Relaxed structures from a DFT study of AlHCl adsorbed on Ir(111)

They can include metastable forms and reference structures, such as a clean host or a free molecule. Learned potentials proposed many of the starting structures, and made any amorphous part.

A slab (AlClHIr96), relaxed in rev-vdW-DF2 with the first 64 atoms held:
99
Lattice="10.9144 0 0 -5.4572 9.4522 0 0 0 27.5" pbc="T T F"
Ir 1.364 0.788 6
Ir 4.093 0.788 6
Ir 6.822 0.788 6
Ir 9.55 0.788 6
Ir 0 3.151 6
Ir 2.729 3.151 6
Ir 5.457 3.151 6
Ir 8.186 3.151 6
Ir -1.364 5.514 6
Ir 1.364 5.514 6
Ir 4.093 5.514 6
Ir 6.822 5.514 6
Ir -2.729 7.877 6
Ir 0 7.877 6
Ir 2.729 7.877 6
Ir 5.457 7.877 6
Ir 0 0 8.228
Ir 2.729 0 8.228
Ir 5.457 0 8.228
Ir 8.186 0 8.228
Ir -1.364 2.363 8.228
Ir 1.364 2.363 8.228
Ir 4.093 2.363 8.228
Ir 6.822 2.363 8.228
Ir -2.729 4.726 8.228
Ir 0 4.726 8.228
Ir 2.729 4.726 8.228
Ir 5.457 4.726 8.228
Ir -4.093 7.089 8.228
Ir -1.364 7.089 8.228
Ir 1.364 7.089 8.228
Ir 4.093 7.089 8.228
Ir 0 1.575 10.456
Ir 2.729 1.575 10.456
Ir 5.457 1.575 10.456
Ir 8.186 1.575 10.456
Ir -1.364 3.938 10.456
Ir 1.364 3.938 10.456
Ir 4.093 3.938 10.456
Ir 6.822 3.938 10.456
Ir -2.729 6.301 10.456
Ir 0 6.301 10.456
Ir 2.729 6.301 10.456
Ir 5.457 6.301 10.456
Ir -4.093 8.665 10.456
Ir -1.364 8.665 10.456
Ir 1.364 8.665 10.456
Ir 4.093 8.665 10.456
Ir 1.364 0.788 12.684
Ir 4.093 0.788 12.684
Ir 6.822 0.788 12.684
Ir 9.55 0.788 12.684
Ir 0 3.151 12.684
Ir 2.729 3.151 12.684
Ir 5.457 3.151 12.684
Ir 8.186 3.151 12.684
Ir -1.364 5.514 12.684
Ir 1.364 5.514 12.684
Ir 4.093 5.514 12.684
Ir 6.822 5.514 12.684
Ir -2.729 7.877 12.684
Ir 0 7.877 12.684
Ir 2.729 7.877 12.684
Ir 5.457 7.877 12.684
Ir 5.467 0.002 14.896
Ir -1.357 2.351 14.89
Ir 1.366 2.357 14.899
Ir 4.103 2.357 14.906
Ir 6.825 2.354 14.896
Ir -2.722 4.72 14.896
Ir 0.003 4.724 14.907
Ir 2.735 4.728 14.899
Ir 5.463 4.721 14.901
Ir -4.092 7.088 14.897
Ir -1.356 7.087 14.896
Ir 1.379 7.088 14.89
Ir 4.094 7.102 14.924
Ir -2.722 9.449 14.901
Ir 5.446 9.445 14.924
Ir 2.731 9.451 14.94
Ir 0.025 1.588 17.074
Ir 2.739 1.569 17.082
Ir 5.457 1.575 17.089
Ir 8.198 1.62 17.128
Ir -1.352 3.933 17.082
Ir 1.377 3.931 17.083
Ir 4.103 3.932 17.082
Ir 6.837 3.937 17.08
Ir -2.714 6.293 17.079
Ir 0.011 6.294 17.082
Ir 2.73 6.274 17.074
Ir 5.482 6.273 17.075
Ir 1.332 8.632 17.128
Ir -4.056 8.657 17.075
Ir -1.356 8.652 17.08
Ir 4.132 8.642 17.169
Al 7.639 0.316 19.198
Cl 4.127 8.646 19.639
H 6.976 0.699 20.583

A slab (AlClHIr96), relaxed in rev-vdW-DF2 with the first 64 atoms held:
99
Lattice="10.9144 0 0 -5.4572 9.4522 0 0 0 27.5" pbc="T T F"
Ir 1.364 0.788 6
Ir 4.093 0.788 6
Ir 6.822 0.788 6
Ir 9.55 0.788 6
Ir 0 3.151 6
Ir 2.729 3.151 6
Ir 5.457 3.151 6
Ir 8.186 3.151 6
Ir -1.364 5.514 6
Ir 1.364 5.514 6
Ir 4.093 5.514 6
Ir 6.822 5.514 6
Ir -2.729 7.877 6
Ir 0 7.877 6
Ir 2.729 7.877 6
Ir 5.457 7.877 6
Ir 0 0 8.228
Ir 2.729 0 8.228
Ir 5.457 0 8.228
Ir 8.186 0 8.228
Ir -1.364 2.363 8.228
Ir 1.364 2.363 8.228
Ir 4.093 2.363 8.228
Ir 6.822 2.363 8.228
Ir -2.729 4.726 8.228
Ir 0 4.726 8.228
Ir 2.729 4.726 8.228
Ir 5.457 4.726 8.228
Ir -4.093 7.089 8.228
Ir -1.364 7.089 8.228
Ir 1.364 7.089 8.228
Ir 4.093 7.089 8.228
Ir 0 1.575 10.456
Ir 2.729 1.575 10.456
Ir 5.457 1.575 10.456
Ir 8.186 1.575 10.456
Ir -1.364 3.938 10.456
Ir 1.364 3.938 10.456
Ir 4.093 3.938 10.456
Ir 6.822 3.938 10.456
Ir -2.729 6.301 10.456
Ir 0 6.301 10.456
Ir 2.729 6.301 10.456
Ir 5.457 6.301 10.456
Ir -4.093 8.665 10.456
Ir -1.364 8.665 10.456
Ir 1.364 8.665 10.456
Ir 4.093 8.665 10.456
Ir 1.364 0.788 12.684
Ir 4.093 0.788 12.684
Ir 6.822 0.788 12.684
Ir 9.55 0.788 12.684
Ir 0 3.151 12.684
Ir 2.729 3.151 12.684
Ir 5.457 3.151 12.684
Ir 8.186 3.151 12.684
Ir -1.364 5.514 12.684
Ir 1.364 5.514 12.684
Ir 4.093 5.514 12.684
Ir 6.822 5.514 12.684
Ir -2.729 7.877 12.684
Ir 0 7.877 12.684
Ir 2.729 7.877 12.684
Ir 5.457 7.877 12.684
Ir -1.357 2.361 14.908
Ir 1.37 2.355 14.894
Ir 4.094 2.361 14.905
Ir 6.826 2.37 14.904
Ir -2.729 4.732 14.893
Ir 0.003 4.726 14.895
Ir 2.736 4.727 14.896
Ir 5.474 4.733 14.898
Ir -4.087 7.089 14.933
Ir -1.371 7.093 14.894
Ir 1.368 7.086 14.905
Ir 4.107 7.096 14.896
Ir -5.443 9.438 14.918
Ir -2.735 9.434 14.92
Ir -0.005 9.447 14.905
Ir 2.738 9.449 14.907
Ir 0.001 1.597 17.077
Ir 2.753 1.594 17.077
Ir 5.472 1.572 17.081
Ir 8.194 1.574 17.083
Ir -1.349 3.933 17.081
Ir 1.38 3.936 17.075
Ir 4.103 3.934 17.082
Ir 6.835 3.92 17.082
Ir -2.652 6.259 17.127
Ir 0.018 6.296 17.083
Ir 2.735 6.293 17.08
Ir 5.408 6.268 17.123
Ir -1.324 8.664 17.082
Ir 1.374 8.66 17.083
Ir 4.075 8.666 17.082
Ir -4.085 8.722 17.228
H -4.081 9.063 18.813
Al 6.84 6.959 19.025
Cl 6.836 6.9 21.115

A slab (AlClHIr96), relaxed in rev-vdW-DF2 with the first 64 atoms held:
99
Lattice="10.9144 0 0 -5.4572 9.4522 0 0 0 27.5" pbc="T T F"
Ir 1.364 0.788 6
Ir 4.093 0.788 6
Ir 6.822 0.788 6
Ir 9.55 0.788 6
Ir 0 3.151 6
Ir 2.729 3.151 6
Ir 5.457 3.151 6
Ir 8.186 3.151 6
Ir -1.364 5.514 6
Ir 1.364 5.514 6
Ir 4.093 5.514 6
Ir 6.822 5.514 6
Ir -2.729 7.877 6
Ir 0 7.877 6
Ir 2.729 7.877 6
Ir 5.457 7.877 6
Ir 0 0 8.228
Ir 2.729 0 8.228
Ir 5.457 0 8.228
Ir 8.186 0 8.228
Ir -1.364 2.363 8.228
Ir 1.364 2.363 8.228
Ir 4.093 2.363 8.228
Ir 6.822 2.363 8.228
Ir -2.729 4.726 8.228
Ir 0 4.726 8.228
Ir 2.729 4.726 8.228
Ir 5.457 4.726 8.228
Ir -4.093 7.089 8.228
Ir -1.364 7.089 8.228
Ir 1.364 7.089 8.228
Ir 4.093 7.089 8.228
Ir 0 1.575 10.456
Ir 2.729 1.575 10.456
Ir 5.457 1.575 10.456
Ir 8.186 1.575 10.456
Ir -1.364 3.938 10.456
Ir 1.364 3.938 10.456
Ir 4.093 3.938 10.456
Ir 6.822 3.938 10.456
Ir -2.729 6.301 10.456
Ir 0 6.301 10.456
Ir 2.729 6.301 10.456
Ir 5.457 6.301 10.456
Ir -4.093 8.665 10.456
Ir -1.364 8.665 10.456
Ir 1.364 8.665 10.456
Ir 4.093 8.665 10.456
Ir 1.364 0.788 12.684
Ir 4.093 0.788 12.684
Ir 6.822 0.788 12.684
Ir 9.55 0.788 12.684
Ir 0 3.151 12.684
Ir 2.729 3.151 12.684
Ir 5.457 3.151 12.684
Ir 8.186 3.151 12.684
Ir -1.364 5.514 12.684
Ir 1.364 5.514 12.684
Ir 4.093 5.514 12.684
Ir 6.822 5.514 12.684
Ir -2.729 7.877 12.684
Ir 0 7.877 12.684
Ir 2.729 7.877 12.684
Ir 5.457 7.877 12.684
Ir 0 0.005 14.893
Ir 2.733 0 14.896
Ir 5.465 0.001 14.896
Ir 8.203 0.006 14.898
Ir -1.358 2.362 14.933
Ir 1.358 2.366 14.894
Ir 4.097 2.359 14.905
Ir 6.836 2.369 14.896
Ir -2.713 4.711 14.918
Ir -0.006 4.707 14.921
Ir 2.725 4.72 14.905
Ir 5.467 4.722 14.907
Ir -4.085 7.086 14.908
Ir -1.358 7.081 14.894
Ir 1.366 7.086 14.905
Ir 4.098 7.095 14.904
Ir 0.078 1.533 17.127
Ir 8.137 1.542 17.123
Ir 2.747 1.569 17.083
Ir 5.464 1.566 17.08
Ir 1.405 3.937 17.082
Ir 4.104 3.934 17.083
Ir 6.804 3.939 17.082
Ir -2.727 6.323 17.077
Ir 0.025 6.32 17.077
Ir 2.744 6.297 17.082
Ir 5.466 6.3 17.084
Ir 4.107 8.646 17.082
Ir -4.077 8.659 17.081
Ir -1.348 8.661 17.076
Ir 1.375 8.66 17.082
Ir -1.356 3.997 17.228
H -1.352 4.335 18.814
Al 9.569 2.236 19.025
Cl 9.563 2.183 21.114
